Relaxed structures: P63/mmc Mg(0001) on Fm-3m CoSi2(110)

12 cells of Mg(0001) on 5 of CoSi2(110), with [1-210] along [1-11]; the film is strained by −0.4% and −2.5% in the plane and +0.8% along its normal. The learned potential PET-MAD placed the film on the substrate, for up to three pairs of terminations. DFT then relaxed up to 6 Å on each side of the interface, with the rest of the substrate held and the rest of the film rigid, and the same atoms of each slab alone.

The interface (Co35Mg60Si70), relaxed in r2SCAN+rVV10:
165
Lattice="-7.5065 5.3079 0 -3.7533 -10.6159 0 0 0 38.4" pbc="T T F"
Si -9.386 -6.584 7.336
Si -5.633 -6.584 7.336
Co -7.511 -5.305 7.272
Co -3.758 -5.305 7.272
Si -9.386 -4.029 7.341
Si -5.633 -4.029 7.341
Si -1.879 -4.029 7.341
Si -9.386 -1.276 7.336
Si -5.633 -1.276 7.336
Si -1.88 -1.276 7.336
Co -7.511 0.003 7.272
Co -3.758 0.003 7.272
Co -0.004 0.003 7.272
Si -5.633 1.279 7.341
Si -1.879 1.279 7.341
Si -3.753 -9.294 9.115
Co -5.631 -7.959 9.142
Si -7.507 -6.623 9.115
Si -3.753 -6.623 9.115
Si -7.506 -3.986 9.115
Si -3.753 -3.986 9.115
Co -9.384 -2.651 9.142
Co -5.631 -2.651 9.142
Co -1.877 -2.651 9.142
Si -7.507 -1.315 9.115
Si -3.753 -1.315 9.115
Si -7.506 1.322 9.115
Si -3.753 1.322 9.115
Co -5.631 2.656 9.142
Si -7.507 3.993 9.115
Si -9.383 -6.629 11.017
Si -5.63 -6.629 11.017
Co -7.508 -5.307 10.983
Co -3.755 -5.307 10.983
Si -9.384 -3.981 11.015
Si -5.63 -3.981 11.015
Si -1.877 -3.981 11.015
Si -9.383 -1.321 11.017
Si -5.63 -1.321 11.017
Si -1.877 -1.321 11.017
Co -7.508 0.001 10.983
Co -3.755 0.001 10.983
Co -0.002 0.001 10.983
Si -5.63 1.327 11.015
Si -1.877 1.327 11.015
Si -3.753 -9.289 12.866
Co -5.63 -7.962 12.866
Si -7.507 -6.635 12.866
Si -3.753 -6.635 12.866
Si -7.507 -3.981 12.866
Si -3.753 -3.981 12.866
Co -9.383 -2.654 12.866
Co -5.63 -2.654 12.866
Co -1.877 -2.654 12.866
Si -7.507 -1.327 12.866
Si -3.753 -1.327 12.866
Si -7.507 1.327 12.866
Si -3.753 1.327 12.866
Co -5.63 2.654 12.866
Si -7.507 3.981 12.866
Si -9.37 -6.629 14.734
Si -5.63 -3.984 14.739
Si -1.89 -3.998 14.712
Si -5.622 -1.327 14.732
Si -1.873 -1.315 14.718
Co -7.506 -0.003 14.733
Si -5.622 1.336 14.735
Si -5.627 -9.274 14.762
Si -5.629 -6.657 14.77
Co -11.256 -5.299 14.754
Co -7.499 -5.308 14.764
Co -3.76 -5.328 14.767
Si -9.381 -3.973 14.752
Si -9.388 -1.346 14.754
Co -3.75 0.01 14.761
Si -7.482 1.36 16.544
Si -7.505 -4.008 16.65
Si -3.766 -4.016 16.633
Co -5.639 -2.656 16.615
Co -1.896 -2.657 16.558
Si -7.521 -1.32 16.583
Si -3.774 -1.306 16.623
Co -5.579 2.674 16.616
Si -7.502 3.98 16.597
Si -3.761 -9.342 16.662
Co -5.621 -7.974 16.695
Si -7.468 -6.585 16.666
Si -3.764 -6.603 16.685
Co -9.4 -2.671 16.665
Si -3.727 1.279 16.667
Si -1.862 -3.996 18.343
Si -9.329 -6.604 18.432
Si -5.608 -3.924 18.449
Si -1.907 -1.397 18.371
Si -9.325 -1.262 18.42
Si -5.688 -1.277 18.391
Co -7.494 0.08 18.399
Si -5.596 1.311 18.401
Si -5.608 -6.656 18.531
Si -9.434 -4.028 18.468
Si -1.884 1.261 18.487
Co -7.464 -5.259 18.632
Co -3.732 -5.274 18.648
Co -3.759 -0.077 18.644
Co -7.54 5.189 18.565
Mg -7.33 2.772 20.215
Mg -7.721 -3.295 20.503
Mg -2.912 -6.892 20.807
Mg -5.36 -5.127 20.822
Mg -4.801 -1.955 20.779
Mg -2.093 -0.535 20.819
Mg -8.083 -6.476 20.854
Mg -10.591 -4.663 20.897
Mg -2.578 -3.898 20.864
Mg -7.501 -0.301 20.871
Mg -4.615 1.125 20.877
Mg -5.615 -8.177 20.967
Mg -7.107 -4.977 23.34
Mg -9.563 -3.206 23.308
Mg -1.44 -2.343 23.261
Mg -6.751 -1.907 23.302
Mg -6.47 1.212 23.31
Mg -6.164 4.279 23.329
Mg -4.577 -6.736 23.396
Mg -4.27 -3.642 23.375
Mg -3.953 -0.555 23.382
Mg -9.27 -0.129 23.377
Mg -1.13 0.772 23.409
Mg -3.641 2.548 23.394
Mg -5.602 -8.204 25.89
Mg -2.787 -6.877 25.89
Mg -8.104 -6.435 25.89
Mg -5.289 -5.108 25.89
Mg -10.607 -4.665 25.89
Mg -2.474 -3.781 25.89
Mg -7.792 -3.338 25.89
Mg -4.977 -2.011 25.89
Mg -2.162 -0.684 25.89
Mg -7.479 -0.242 25.89
Mg -4.664 1.085 25.89
Mg -7.166 2.854 25.89
Mg -4.575 -6.755 28.502
Mg -7.077 -4.986 28.502
Mg -4.262 -3.659 28.502
Mg -9.579 -3.217 28.502
Mg -1.447 -2.332 28.502
Mg -6.765 -1.89 28.502
Mg -3.95 -0.563 28.502
Mg -9.267 -0.12 28.502
Mg -1.135 0.764 28.502
Mg -6.452 1.207 28.502
Mg -3.637 2.534 28.502
Mg -6.139 4.303 28.502
Mg -5.602 -8.204 31.136
Mg -2.787 -6.877 31.136
Mg -8.104 -6.435 31.136
Mg -5.289 -5.108 31.136
Mg -10.606 -4.665 31.136
Mg -2.474 -3.781 31.136
Mg -7.791 -3.338 31.136
Mg -4.976 -2.011 31.136
Mg -2.161 -0.684 31.136
Mg -7.478 -0.242 31.136
Mg -4.663 1.085 31.136
Mg -7.165 2.854 31.136

The strained slab of P63/mmc Mg(0001) alone (Mg60), relaxed in r2SCAN+rVV10:
60
Lattice="-7.5065 5.3079 0 -3.7533 -10.6159 0 0 0 24" pbc="T T F"
Mg -5.598 -8.209 6.756
Mg -2.783 -6.879 6.765
Mg -8.1 -6.436 6.767
Mg -5.288 -5.112 6.763
Mg -10.603 -4.666 6.762
Mg -2.471 -3.783 6.759
Mg -7.788 -3.339 6.762
Mg -4.973 -2.012 6.761
Mg -2.158 -0.686 6.758
Mg -7.474 -0.243 6.761
Mg -4.661 1.086 6.76
Mg -7.162 2.853 6.758
Mg -4.574 -6.759 9.389
Mg -7.077 -4.986 9.401
Mg -4.261 -3.662 9.391
Mg -9.579 -3.218 9.394
Mg -1.449 -2.333 9.395
Mg -6.762 -1.89 9.394
Mg -3.949 -0.561 9.392
Mg -9.265 -0.123 9.393
Mg -1.136 0.763 9.394
Mg -6.453 1.208 9.393
Mg -3.636 2.532 9.392
Mg -6.141 4.301 9.391
Mg -5.595 -8.206 11.998
Mg -2.78 -6.879 11.998
Mg -8.097 -6.436 11.998
Mg -5.282 -5.109 11.998
Mg -10.599 -4.667 11.998
Mg -2.467 -3.782 11.998
Mg -7.784 -3.34 11.998
Mg -4.969 -2.013 11.998
Mg -2.154 -0.686 11.998
Mg -7.471 -0.244 11.998
Mg -4.656 1.083 11.998
Mg -7.158 2.853 11.998
Mg -4.567 -6.757 14.61
Mg -7.07 -4.988 14.61
Mg -4.255 -3.661 14.61
Mg -9.572 -3.218 14.61
Mg -1.44 -2.334 14.61
Mg -6.757 -1.891 14.61
Mg -3.942 -0.564 14.61
Mg -9.259 -0.122 14.61
Mg -1.127 0.762 14.61
Mg -6.444 1.205 14.61
Mg -3.629 2.532 14.61
Mg -6.131 4.301 14.61
Mg -5.594 -8.206 17.244
Mg -2.779 -6.879 17.244
Mg -8.096 -6.436 17.244
Mg -5.281 -5.109 17.244
Mg -10.598 -4.667 17.244
Mg -2.466 -3.783 17.244
Mg -7.783 -3.34 17.244
Mg -4.968 -2.013 17.244
Mg -2.154 -0.686 17.244
Mg -7.471 -0.244 17.244
Mg -4.656 1.083 17.244
Mg -7.158 2.853 17.244
